Relaxed structures: Fd-3m LaMg2(100) on P42/mnm RuO2(110)

1 cell of LaMg2(100) on 2 of RuO2(110), with [01-1] along [001]; the film is strained by +2.0% and +0.4% in the plane and −0.5% along its normal. The learned potential PET-MAD placed the film on the substrate, for up to three pairs of terminations. DFT then relaxed up to 6 Å on each side of the interface, with the rest of the substrate held and the rest of the film rigid, and the same atoms of each slab alone.

The interface (6 La, 12 Mg, 32 O and 16 Ru atoms), relaxed in r2SCAN+rVV10:
66
Lattice="6.2205 0 0 0 6.3195 0 0 0 38.4" pbc="T T F"
O 3.106 0.005 7.352
O 6.216 0.005 7.352
Ru 1.553 0.001 8.444
Ru 4.663 0.001 8.444
O 1.556 1.961 8.476
O 4.666 1.961 8.476
O 1.558 4.363 8.475
O 4.668 4.363 8.475
Ru 0.002 3.162 8.621
Ru 3.112 3.162 8.621
O 0.002 0.001 9.734
O 3.112 0.001 9.734
O 3.109 3.159 10.49
O 6.219 3.159 10.49
Ru 0.001 0.002 11.674
Ru 3.112 0.002 11.674
O 1.556 1.221 11.689
O 4.667 1.221 11.689
Ru 1.555 3.16 11.704
Ru 4.665 3.16 11.704
O 1.557 5.1 11.69
O 4.667 5.1 11.69
O 0 3.16 12.923
O 3.11 3.16 12.923
O 0 0 13.624
O 3.11 0 13.624
O 1.555 1.923 14.819
O 4.665 1.917 14.824
Ru 0 3.134 14.847
Ru 3.11 3.134 14.847
O 1.555 4.376 14.903
O 4.665 4.368 14.878
Ru 1.555 6.319 14.869
Ru 4.665 6.298 14.864
O 3.116 0.095 16.053
O 6.215 0.095 16.053
O 0.005 2.993 16.791
O 3.105 2.994 16.791
O 4.665 5.009 17.716
O 1.555 5.063 17.895
Ru 1.555 3.144 17.983
Ru 4.665 3.068 17.954
Ru 0.017 6.233 18.072
Ru 3.092 6.233 18.072
O 1.555 1.214 18.613
O 4.665 1.164 18.868
O 0.001 3.347 19.404
O 3.109 3.347 19.404
La 4.665 5.058 20.093
Mg 0.049 1.576 20.208
Mg 3.06 1.576 20.208
La 1.555 4.705 20.571
Mg 4.664 0.21 22.936
Mg 4.664 3.143 22.907
La 1.554 1.575 23.648
Mg 3.109 4.78 24.926
Mg 6.219 4.78 24.926
La 4.664 1.621 26.015
Mg 1.556 0.043 27.061
Mg 1.558 3.198 27.059
La 4.663 4.78 28.263
Mg 0.021 1.621 29.217
Mg 3.09 1.619 29.216
La 1.559 4.778 30.198
Mg 4.668 0.021 31.236
Mg 4.666 3.223 31.24

The strained slab of Fd-3m LaMg2(100) alone (6 La and 12 Mg atoms), relaxed in r2SCAN+rVV10:
18
Lattice="6.2205 0 0 0 6.3195 0 0 0 25.6" pbc="T T F"
La 4.657 4.833 7.074
Mg 0.034 1.673 7.816
Mg 3.076 1.674 7.82
La 1.56 4.833 8.862
Mg 4.669 0.087 10.011
Mg 4.669 3.261 10.012
La 1.556 1.674 11.076
Mg 0.004 4.834 12.172
Mg 3.115 4.834 12.172
La 4.67 1.674 13.261
Mg 1.562 0.096 14.307
Mg 1.564 3.252 14.305
La 4.668 4.834 15.509
Mg 0.026 1.675 16.463
Mg 3.095 1.673 16.462
La 1.565 4.832 17.444
Mg 4.673 0.075 18.482
Mg 4.672 3.277 18.486

The interface (6 La, 12 Mg, 32 O and 16 Ru atoms), relaxed in r2SCAN+rVV10:
66
Lattice="6.2205 0 0 0 6.3195 0 0 0 38.4" pbc="T T F"
O 3.106 0.005 7.27
O 6.216 0.005 7.27
Ru 1.553 0.001 8.362
Ru 4.663 0.001 8.362
O 1.556 1.961 8.394
O 4.666 1.961 8.394
O 1.558 4.363 8.393
O 4.668 4.363 8.393
Ru 0.002 3.162 8.538
Ru 3.112 3.162 8.538
O 0.002 0.001 9.652
O 3.112 0.001 9.652
O 3.109 3.159 10.407
O 6.219 3.159 10.407
Ru 0.001 0.002 11.591
Ru 3.112 0.002 11.591
O 1.556 1.221 11.606
O 4.667 1.221 11.606
Ru 1.555 3.16 11.621
Ru 4.665 3.16 11.621
O 1.557 5.1 11.608
O 4.667 5.1 11.608
O 0 3.16 12.841
O 3.11 3.16 12.841
O 0 0 13.542
O 3.11 0 13.542
O 1.556 1.926 14.743
O 4.666 1.926 14.743
Ru 1.557 0.001 14.783
Ru 4.664 0.001 14.783
Ru 0 3.149 14.755
Ru 3.11 3.15 14.763
O 1.556 4.384 14.798
O 4.666 4.384 14.798
O 0 0.019 16.006
O 3.111 0.072 15.966
O 0 3.004 16.69
O 3.11 3.034 16.702
O 1.532 5.032 17.845
O 4.689 5.032 17.844
Ru 1.534 3.085 17.874
Ru 4.687 3.086 17.872
Ru 0 6.313 17.949
Ru 3.109 6.216 17.97
O 1.561 1.169 18.213
O 4.66 1.169 18.216
O 3.11 3.445 19.362
O 0.002 3.411 19.643
Mg 1.568 4.747 19.867
Mg 4.656 4.746 19.867
La 3.121 1.454 20.361
Mg 0.005 3.042 21.645
Mg 0.006 6.226 21.915
La 3.115 4.752 23.054
Mg 1.568 1.572 23.913
Mg 4.665 1.572 23.914
La 0.006 4.702 25.05
Mg 3.117 3.122 26.14
Mg 3.117 6.282 26.14
La 0.008 1.543 27.21
Mg 1.558 4.705 28.274
Mg 4.673 4.705 28.268
La 3.114 1.545 29.408
Mg 0.001 3.108 30.448
Mg 0.001 6.3 30.451
La 3.114 4.704 31.222

The strained slab of Fd-3m LaMg2(100) alone (6 La and 12 Mg atoms), relaxed in r2SCAN+rVV10:
18
Lattice="6.2205 0 0 0 6.3195 0 0 0 25.6" pbc="T T F"
Mg 1.582 4.673 7.025
Mg 4.657 4.672 7.025
La 3.122 1.514 8.039
Mg 0.011 3.075 9.075
Mg 0.01 6.274 9.075
La 3.121 4.676 10.144
Mg 1.571 1.514 11.235
Mg 4.67 1.515 11.233
La 0.011 4.674 12.325
Mg 3.121 3.094 13.414
Mg 3.121 6.254 13.414
La 0.012 1.514 14.484
Mg 1.563 4.676 15.548
Mg 4.677 4.676 15.542
La 3.118 1.517 16.682
Mg 0.006 3.079 17.722
Mg 0.005 6.271 17.726
La 3.118 4.675 18.496

The interface (6 La, 12 Mg, 32 O and 16 Ru atoms), relaxed in r2SCAN+rVV10:
66
Lattice="6.2205 0 0 0 6.3195 0 0 0 38.4" pbc="T T F"
O 3.106 0.005 6.923
O 6.216 0.005 6.923
Ru 1.553 0.001 8.016
Ru 4.663 0.001 8.016
O 1.556 1.961 8.048
O 4.666 1.961 8.048
O 1.558 4.363 8.046
O 4.668 4.363 8.046
Ru 0.002 3.162 8.192
Ru 3.112 3.162 8.192
O 0.002 0.001 9.306
O 3.112 0.001 9.306
O 3.109 3.159 10.061
O 6.219 3.159 10.061
Ru 0.001 0.002 11.245
Ru 3.112 0.002 11.245
O 1.556 1.221 11.26
O 4.667 1.221 11.26
Ru 1.555 3.16 11.275
Ru 4.665 3.16 11.275
O 1.557 5.1 11.261
O 4.667 5.1 11.261
O 0 3.16 12.495
O 3.11 3.16 12.495
O 0 0 13.195
O 3.11 0 13.195
Ru 3.112 3.178 14.413
Ru 6.217 3.178 14.413
O 1.555 4.394 14.385
O 4.665 4.396 14.376
Ru 1.555 6.316 14.438
Ru 4.665 6.317 14.438
O 1.555 1.942 14.472
O 4.665 1.939 14.47
O 0.001 6.253 15.641
O 3.109 6.253 15.641
O 3.125 3.381 16.348
O 6.205 3.381 16.348
O 1.555 1.375 17.411
O 4.665 1.38 17.474
Ru 1.555 3.304 17.492
Ru 3.117 0.206 17.61
Ru 6.213 0.206 17.61
Ru 4.665 3.289 17.565
O 1.555 5.205 18.083
O 4.665 5.242 18.311
O 0.077 3.044 19.043
O 3.032 3.044 19.043
Mg 1.554 1.669 19.518
Mg 0.047 4.902 19.667
Mg 3.063 4.902 19.666
La 4.665 1.695 20.062
La 1.563 0.025 22.475
Mg 4.673 4.703 22.77
Mg 4.674 1.559 23.414
La 1.563 3.127 23.978
Mg 0.009 6.192 25.391
Mg 3.119 6.192 25.391
La 4.673 3.04 26.421
Mg 1.565 1.46 27.512
Mg 1.568 4.598 27.528
La 4.672 6.205 28.658
Mg 0.003 3.012 29.713
Mg 3.124 3.01 29.714
La 1.57 6.195 30.574
Mg 4.679 1.086 31.607

The strained slab of Fd-3m LaMg2(100) alone (6 La and 12 Mg atoms), relaxed in r2SCAN+rVV10:
18
Lattice="6.2205 0 0 0 6.3195 0 0 0 25.6" pbc="T T F"
Mg 1.573 1.481 6.498
La 4.681 0.16 7.548
Mg 0.019 3.342 8.442
Mg 3.123 3.342 8.443
La 1.571 0.189 9.518
Mg 4.681 1.76 10.631
Mg 4.681 4.935 10.629
La 1.572 3.385 11.75
Mg 0.017 0.198 12.809
Mg 3.127 0.198 12.809
La 4.681 3.365 13.839
Mg 1.573 1.785 14.93
Mg 1.576 4.924 14.946
La 4.68 0.211 16.076
Mg 0.011 3.337 17.131
Mg 3.132 3.335 17.132
La 1.578 0.201 17.992
Mg 4.686 1.411 19.025
